Relaxed structures from a DFT study of the reaction HfCp(NMe2)3 → Hf(C5H5)(NMe2)2* + NMe2* (dissociative adsorption) on bare monoclinic HfO2(-111)

They can include metastable forms and reference structures, such as a clean host or a free molecule. Learned potentials proposed many of the starting structures, and made any amorphous part.

A slab (C11H23Hf37N3O72), relaxed in r2SCAN+rVV10 with the first 36 atoms held:
146
Lattice="11.8704 0 0 -4.9449 11.0328 0 0 0 27.5" pbc="T T F"
O 7.925 3.174 6
O 2.319 6.852 6
O -3.286 10.529 6
O 10.59 0.415 6.448
O 4.985 4.093 6.448
O -0.62 7.771 6.448
O 4.385 0.5 6.553
O -1.22 4.177 6.553
O 5.045 7.855 6.553
O 8.164 0.628 6.949
Hf 9.442 2.306 6.904
O 2.559 4.306 6.949
Hf 3.837 5.984 6.904
O -3.046 7.983 6.949
Hf -1.768 9.662 6.904
O 1.771 1.988 7.136
O 8.036 5.665 7.136
O 2.431 9.343 7.136
Hf 3.791 2.556 7.16
Hf -1.815 6.234 7.16
Hf 4.451 9.911 7.16
Hf 6.25 0.095 7.445
Hf 0.579 0.316 7.425
Hf 0.645 3.773 7.445
Hf 6.844 3.994 7.425
Hf 6.91 7.45 7.445
Hf 1.239 7.671 7.425
O 5.826 2.099 7.943
O 0.221 5.776 7.943
O 6.486 9.454 7.943
O -0.571 2.208 8.154
O 5.695 5.886 8.154
O 0.089 9.564 8.154
O 8.513 3.061 8.492
O 2.908 6.738 8.492
O -2.697 10.416 8.492
O 3.736 2.884 9.126
O -1.879 6.572 9.135
O 4.4 10.239 9.131
O 6.633 0.176 9.5
O 1.027 3.854 9.497
O 7.306 7.537 9.505
O 0.228 0.252 9.737
O 6.494 3.944 9.73
O 0.888 7.631 9.733
Hf 5.487 2.023 10.027
Hf 6.157 9.37 10.034
Hf -0.139 5.717 10.053
O 4.217 0.432 10.233
O -1.394 4.104 10.199
O 4.877 7.786 10.193
Hf -0.285 2.235 10.261
Hf 5.984 5.924 10.269
Hf 0.368 9.602 10.314
Hf 8.54 3.534 10.495
Hf 2.933 7.213 10.479
Hf -2.671 10.882 10.501
O 9.64 1.663 10.558
O 4.04 5.353 10.568
O -1.577 9.035 10.574
Hf 8.375 0.077 10.732
Hf 2.762 3.765 10.723
Hf -2.807 7.419 10.782
O 1.768 1.831 11.036
O 2.435 9.19 11.045
O 8.02 5.513 11.066
O 7.214 1.908 11.27
O 1.619 5.613 11.259
O -3.984 9.267 11.312
O 4.524 2.906 11.627
O 5.177 10.232 11.642
O -1.086 6.571 11.656
O -0.276 2.686 12.264
O 5.992 6.411 12.281
O 0.399 10.005 12.334
O 8.816 3.528 12.594
O 3.189 7.257 12.608
O -2.374 10.93 12.659
O 2.415 3.705 12.793
O 3.076 11.025 12.827
O -3.169 7.348 12.891
Hf 1.389 1.796 13.314
Hf 7.602 1.987 13.319
Hf 7.668 5.444 13.33
Hf 1.982 5.685 13.312
Hf 2.083 9.089 13.274
Hf -3.593 9.353 13.357
O 0.216 0.112 13.603
Hf 4.462 3.273 13.581
O 6.485 3.785 13.624
Hf 5.128 10.578 13.605
O 0.073 5.11 13.744
O 0.894 7.452 13.739
O 5.693 1.47 13.85
Hf -1.209 3.452 13.845
Hf -1.159 6.867 13.764
Hf 5.08 7.15 13.874
O 6.374 8.834 13.889
Hf -0.616 10.938 13.939
O 9.461 1.581 14.228
O 3.254 1.779 14.249
O 3.861 5.29 14.21
O 9.496 5.259 14.302
O -1.691 8.947 14.25
O 3.934 9.028 14.27
O 0.323 2.6 14.76
O 6.592 6.268 14.772
O 1.005 9.902 14.823
H -3.023 10.166 16.005
N -0.88 6.974 16.087
H 2.109 0.891 16.202
N -1.014 10.829 16.159
H 0.766 5.642 16.251
H 8.974 6.296 16.296
H -0.818 4.873 16.374
Hf 0.085 8.906 16.406
H 2.766 10.446 16.358
H -2.69 8.04 16.477
C -2.437 10.949 16.503
H 4.311 1.849 16.567
C -0.246 5.772 16.637
H 5.733 0.79 16.662
C -2.234 7.07 16.692
H 4.003 9.272 16.828
C 4.664 0.856 16.879
N 2.012 8.602 17.036
C 3.006 9.66 17.076
H 3.381 7.076 17.533
H -2.593 10.823 17.577
H -0.205 5.805 17.733
H -2.179 6.956 17.778
C 2.445 7.521 17.904
H 4.523 0.761 17.958
H 1.708 6.723 17.967
H 3.072 10.112 18.076
H -0.217 7.816 18.654
C -0.488 8.88 18.722
H 2.638 7.87 18.929
H -2.74 8.722 18.921
C -1.82 9.217 19.2
H 1.486 9.731 19.414
C 0.409 9.758 19.46
C -1.722 10.284 20.059
C -0.342 10.621 20.218
H -2.551 10.795 20.53
H 4.987 0.393 20.83

A slab (C11H23Hf37N3O72), relaxed in r2SCAN+rVV10 with the first 36 atoms held:
146
Lattice="11.8704 0 0 -4.9449 11.0328 0 0 0 27.5" pbc="T T F"
O 7.925 3.174 6
O 2.319 6.852 6
O -3.286 10.529 6
O 10.59 0.415 6.448
O 4.985 4.093 6.448
O -0.62 7.771 6.448
O 4.385 0.5 6.553
O -1.22 4.177 6.553
O 5.045 7.855 6.553
O 8.164 0.628 6.949
Hf 9.442 2.306 6.904
O 2.559 4.306 6.949
Hf 3.837 5.984 6.904
O -3.046 7.983 6.949
Hf -1.768 9.662 6.904
O 1.771 1.988 7.136
O 8.036 5.665 7.136
O 2.431 9.343 7.136
Hf 3.791 2.556 7.16
Hf -1.815 6.234 7.16
Hf 4.451 9.911 7.16
Hf 6.25 0.095 7.445
Hf 0.579 0.316 7.425
Hf 0.645 3.773 7.445
Hf 6.844 3.994 7.425
Hf 6.91 7.45 7.445
Hf 1.239 7.671 7.425
O 5.826 2.099 7.943
O 0.221 5.776 7.943
O 6.486 9.454 7.943
O -0.571 2.208 8.154
O 5.695 5.886 8.154
O 0.089 9.564 8.154
O 8.513 3.061 8.492
O 2.908 6.738 8.492
O -2.697 10.416 8.492
O 3.736 2.882 9.126
O -1.878 6.571 9.135
O 4.398 10.238 9.131
O 6.634 0.175 9.501
O 1.026 3.855 9.497
O 7.305 7.536 9.504
O 0.227 0.253 9.735
O 6.494 3.943 9.731
O 0.889 7.63 9.734
Hf 5.489 2.023 10.028
Hf 6.155 9.37 10.031
Hf -0.138 5.718 10.054
O 4.219 0.431 10.232
O -1.393 4.105 10.204
O 4.878 7.785 10.196
Hf -0.287 2.235 10.261
Hf 5.985 5.923 10.27
Hf 0.367 9.601 10.316
Hf 8.539 3.534 10.496
Hf 2.934 7.211 10.479
Hf -2.67 10.885 10.499
O 9.638 1.664 10.555
O 4.04 5.351 10.565
O -1.578 9.036 10.572
Hf 8.375 0.078 10.733
Hf 2.762 3.762 10.723
Hf -2.806 7.417 10.781
O 1.764 1.833 11.033
O 2.435 9.188 11.048
O 8.021 5.511 11.064
O 7.214 1.909 11.273
O 1.621 5.61 11.258
O -3.984 9.267 11.302
O 4.522 2.902 11.628
O 5.182 10.239 11.64
O -1.081 6.581 11.658
O -0.283 2.676 12.268
O 5.992 6.401 12.284
O 0.397 9.997 12.34
O 8.813 3.533 12.601
O 3.19 7.25 12.608
O -2.381 10.94 12.65
O 2.413 3.695 12.794
O 3.076 11.024 12.826
O -3.175 7.342 12.886
Hf 1.388 1.793 13.312
Hf 7.598 1.984 13.323
Hf 7.671 5.442 13.334
Hf 1.985 5.679 13.31
Hf 2.089 9.084 13.274
Hf -3.601 9.354 13.339
O 0.215 0.11 13.619
Hf 4.461 3.257 13.584
O 6.481 3.779 13.63
Hf 5.127 10.577 13.604
O 0.068 5.112 13.726
Hf -1.208 3.456 13.848
Hf -1.158 6.879 13.765
O 0.904 7.447 13.753
O 5.69 1.458 13.854
Hf 5.08 7.143 13.878
O 6.371 8.829 13.882
Hf -0.621 10.909 13.951
O 9.457 1.58 14.231
O 3.862 5.276 14.204
O -1.71 8.961 14.211
O 3.248 1.761 14.261
O 9.499 5.273 14.314
O 3.938 9.024 14.256
O 0.324 2.605 14.762
O 6.592 6.264 14.777
O 1.015 9.901 14.828
H 0.664 5.529 16.138
N -0.845 7.025 16.097
H -2.96 10.09 16.079
N -0.966 10.804 16.199
H 2.132 0.817 16.261
H -2.658 8.114 16.339
H -0.967 4.937 16.43
H 9.016 6.365 16.355
H 4.26 1.861 16.471
Hf 0.268 8.873 16.477
C -0.279 5.77 16.626
H 4.105 9.414 16.591
H 2.745 10.544 16.637
C -2.384 10.886 16.56
H 5.724 0.876 16.682
H 3.734 7.063 16.685
C -2.204 7.183 16.679
C 4.646 0.908 16.855
N 2.223 8.519 16.899
C 3.145 9.626 17.078
H 2.177 6.44 17.267
C 2.855 7.291 17.319
H -2.544 10.787 17.641
H -0.113 5.819 17.704
H -2.185 7.191 17.77
H 4.462 0.896 17.933
H 3.331 9.809 18.142
H 3.216 7.357 18.354
H -1.347 9.65 18.635
C -0.352 9.235 18.764
H 5.859 0.032 19.144
H -0.856 7.085 19.194
C -0.149 7.896 19.258
C 0.758 10.006 19.276
C 1.037 7.862 19.975
C 1.592 9.162 19.988
H 1.464 6.987 20.446
H 2.526 9.444 20.455

A slab (C11H23Hf37N3O72), relaxed in r2SCAN+rVV10 with the first 36 atoms held:
146
Lattice="11.8704 0 0 -4.9449 11.0328 0 0 0 27.5" pbc="T T F"
O 7.925 3.174 6
O 2.319 6.852 6
O -3.286 10.529 6
O 10.59 0.415 6.448
O 4.985 4.093 6.448
O -0.62 7.771 6.448
O 4.385 0.5 6.553
O -1.22 4.177 6.553
O 5.045 7.855 6.553
O 8.164 0.628 6.949
Hf 9.442 2.306 6.904
O 2.559 4.306 6.949
Hf 3.837 5.984 6.904
O -3.046 7.983 6.949
Hf -1.768 9.662 6.904
O 1.771 1.988 7.136
O 8.036 5.665 7.136
O 2.431 9.343 7.136
Hf 3.791 2.556 7.16
Hf -1.815 6.234 7.16
Hf 4.451 9.911 7.16
Hf 6.25 0.095 7.445
Hf 0.579 0.316 7.425
Hf 0.645 3.773 7.445
Hf 6.844 3.994 7.425
Hf 6.91 7.45 7.445
Hf 1.239 7.671 7.425
O 5.826 2.099 7.943
O 0.221 5.776 7.943
O 6.486 9.454 7.943
O -0.571 2.208 8.154
O 5.695 5.886 8.154
O 0.089 9.564 8.154
O 8.513 3.061 8.492
O 2.908 6.738 8.492
O -2.697 10.416 8.492
O 3.74 2.882 9.122
O -1.882 6.583 9.129
O 4.398 10.236 9.134
O 6.634 0.177 9.499
O 1.026 3.84 9.495
O 7.305 7.541 9.503
O 0.229 0.248 9.737
O 6.502 3.946 9.73
O 0.884 7.638 9.728
Hf 5.492 2.02 10.025
Hf -0.141 5.721 10.048
Hf 6.158 9.37 10.042
O 4.211 0.434 10.225
O -1.388 4.099 10.198
O 4.88 7.788 10.198
Hf -0.287 2.228 10.257
Hf 5.988 5.924 10.269
Hf 0.372 9.607 10.315
O 9.633 1.663 10.543
Hf 8.544 3.537 10.493
Hf 2.931 7.222 10.479
Hf -2.673 10.871 10.505
O 4.05 5.356 10.568
O -1.568 9.037 10.594
Hf 8.375 0.075 10.734
Hf 2.767 3.769 10.707
Hf -2.817 7.427 10.783
O 1.771 1.819 11.049
O 2.425 9.193 11.048
O 8.029 5.519 11.072
O 1.641 5.618 11.21
O 7.219 1.908 11.275
O -3.992 9.266 11.335
O 4.538 2.917 11.614
O -1.129 6.551 11.627
O 5.175 10.244 11.649
O -0.308 2.623 12.266
O 6.017 6.405 12.279
O 0.427 10.107 12.336
O 8.824 3.54 12.598
O 3.236 7.267 12.62
O -2.383 10.883 12.676
O 2.404 3.72 12.764
O 3.079 11.017 12.838
O -3.131 7.377 12.919
Hf 1.368 1.789 13.297
Hf 7.608 1.987 13.321
Hf 7.685 5.45 13.339
Hf 1.989 5.686 13.27
O 0.841 7.469 13.328
Hf 2.049 9.11 13.291
Hf -3.601 9.347 13.414
Hf 4.478 3.285 13.559
O 6.502 3.783 13.625
O 0.045 5.092 13.571
Hf 5.108 10.567 13.618
O 0.213 0.104 13.679
Hf -1.105 6.86 13.716
Hf -1.217 3.466 13.834
O 6.334 8.824 13.823
O 5.722 1.45 13.888
Hf 5.077 7.144 13.858
Hf -0.625 10.935 13.934
O 3.258 1.783 14.139
O 9.456 1.583 14.237
O 3.891 5.269 14.175
O -2.357 5.283 14.326
O -1.669 8.993 14.401
O 3.897 9.038 14.351
O 0.343 2.655 14.75
O 6.59 6.267 14.771
O 0.886 9.693 14.893
H 1.313 5.313 15.433
H 1.93 7.041 15.432
H -2.985 7.369 15.674
C 1.24 6.324 15.89
N -0.142 6.797 15.888
H 7.84 8.747 16.08
H -3.104 10.653 16.091
N 3.905 0.132 16.177
H 2.168 1.362 16.177
H 4.22 2.221 16.282
H 5.694 1.25 16.38
H -0.653 4.808 16.434
C 2.499 0.379 16.524
C -3.33 7.986 16.499
Hf -0.342 9.031 16.548
C 4.651 1.289 16.679
C -0.852 5.839 16.765
H -1.923 5.997 16.752
H 1.635 6.146 16.891
H 7.899 7.33 17.103
H 2.799 8.605 17.092
N -2.268 8.572 17.279
H 6.823 0.02 17.498
H 2.349 0.346 17.609
C 1.952 8.857 17.714
H 4.594 1.372 17.77
H -0.505 5.913 17.802
C 1.455 10.157 17.918
C 1.131 7.967 18.44
H -3.815 9.508 18.374
H 1.257 6.903 18.54
C -2.871 8.968 18.544
C 0.313 10.067 18.753
C 0.125 8.708 19.079
H -2.233 9.63 19.125
H -0.292 10.889 19.101
H -3.118 8.094 19.167
H -0.653 8.294 19.698

A slab (C11H23Hf37N3O72), relaxed in r2SCAN+rVV10 with the first 36 atoms held:
146
Lattice="11.8704 0 0 -4.9449 11.0328 0 0 0 27.5" pbc="T T F"
O 7.924 3.174 6
O 2.319 6.852 6
O -3.286 10.529 6
O 10.59 0.416 6.448
O 4.985 4.093 6.448
O -0.62 7.771 6.448
O 4.385 0.5 6.553
O -1.22 4.177 6.553
O 5.045 7.855 6.553
O 8.164 0.628 6.949
Hf 9.442 2.306 6.904
O 2.559 4.306 6.949
Hf 3.837 5.984 6.904
O -3.046 7.983 6.949
Hf -1.768 9.662 6.904
O 1.771 1.988 7.136
O 8.036 5.665 7.136
O 2.431 9.343 7.136
Hf 3.79 2.556 7.16
Hf -1.815 6.234 7.16
Hf 4.451 9.911 7.16
Hf 6.25 0.095 7.445
Hf 0.579 0.316 7.425
Hf 0.645 3.773 7.445
Hf 6.844 3.994 7.425
Hf 6.91 7.45 7.445
Hf 1.239 7.671 7.425
O 5.826 2.098 7.943
O 0.221 5.776 7.943
O 6.486 9.454 7.943
O -0.571 2.208 8.154
O 5.695 5.886 8.154
O 0.09 9.564 8.154
O 8.513 3.06 8.492
O 2.908 6.738 8.492
O -2.697 10.416 8.492
O 3.73 2.902 9.136
O -1.87 6.562 9.132
O 4.4 10.24 9.124
O 6.631 0.178 9.493
O 1.04 3.857 9.502
O 7.297 7.53 9.502
O 0.232 0.267 9.731
O 6.494 3.956 9.737
O 0.885 7.61 9.734
Hf -0.11 5.693 10.03
Hf 6.152 9.377 10.027
Hf 5.465 2.045 10.056
O 4.211 0.43 10.194
O -1.388 4.109 10.195
O 4.879 7.787 10.221
Hf -0.278 2.246 10.269
Hf 5.973 5.928 10.322
Hf 0.374 9.593 10.256
Hf 8.539 3.535 10.483
Hf 2.935 7.211 10.497
Hf -2.669 10.892 10.495
O 9.649 1.674 10.565
O 4.033 5.362 10.588
O -1.571 9.02 10.563
Hf 8.37 0.086 10.714
Hf -2.834 7.431 10.738
Hf 2.8 3.742 10.785
O 2.422 9.194 11.022
O 1.761 1.837 11.064
O 8.032 5.511 11.06
O 7.23 1.925 11.247
O 1.618 5.588 11.292
O -3.992 9.265 11.271
O -1.086 6.559 11.643
O 5.188 10.257 11.624
O 4.517 2.897 11.666
O -0.258 2.726 12.283
O 0.387 10.055 12.259
O 6.005 6.361 12.354
O 8.821 3.564 12.604
O 3.211 7.278 12.634
O -2.395 10.898 12.601
O 8.025 0.015 12.787
O -3.191 7.346 12.836
O 2.442 3.677 12.895
Hf 1.422 1.766 13.333
Hf 7.592 1.994 13.294
Hf 7.683 5.399 13.286
Hf 1.984 5.694 13.333
Hf 2.049 9.152 13.299
Hf -3.612 9.343 13.318
O 0.219 0.102 13.633
O 6.491 3.769 13.573
Hf -1.149 6.899 13.607
O 0.863 7.478 13.619
Hf 5.128 10.603 13.58
O 5.685 1.452 13.761
Hf 4.462 3.24 13.775
Hf -0.542 10.821 13.841
Hf -1.183 3.46 13.871
O 0.095 5.157 13.895
O 6.359 8.796 13.851
Hf 4.969 7.205 13.965
O 9.471 1.595 14.211
O -2.333 5.335 14.245
O 3.823 5.362 14.248
O -1.755 8.946 14.231
O 3.907 9.108 14.249
O 3.262 1.598 14.315
O 0.341 2.587 14.775
O 0.988 9.965 14.757
O 6.534 6.107 14.868
H 2.8 3.335 15.692
N 4.936 3.537 16.066
H 8.371 7.16 16.135
H 5.14 1.412 16.225
H 6.649 2.306 16.159
H 5.19 9.434 16.231
N 4.825 7.343 16.3
H 2.993 8.412 16.289
H 6.638 8.437 16.445
C 3.508 3.549 16.5
H -2.03 6.242 16.489
H 2.834 6.656 16.491
C 5.63 2.331 16.557
C 5.585 8.532 16.714
N 8.041 5.198 16.826
Hf 5.961 5.419 16.76
C 8.807 6.425 16.817
C 3.441 7.527 16.753
H 9.757 4.002 16.903
H 3.222 4.517 16.908
H 3.318 2.786 17.257
H 8.283 3.206 17.465
C 8.814 4.159 17.457
H 5.701 2.298 17.646
H -2.991 6.889 17.818
H 3.38 7.666 17.838
H 5.516 8.711 17.791
H 9.107 4.393 18.496
H 3.351 5.734 18.829
C 4.397 5.496 18.929
H 4.391 3.287 18.992
C 4.945 4.209 19.032
C 5.458 6.423 19.086
H 5.356 7.492 19.149
C 6.332 4.324 19.221
H 7.025 3.508 19.341
C 6.65 5.699 19.267
H 7.631 6.121 19.425
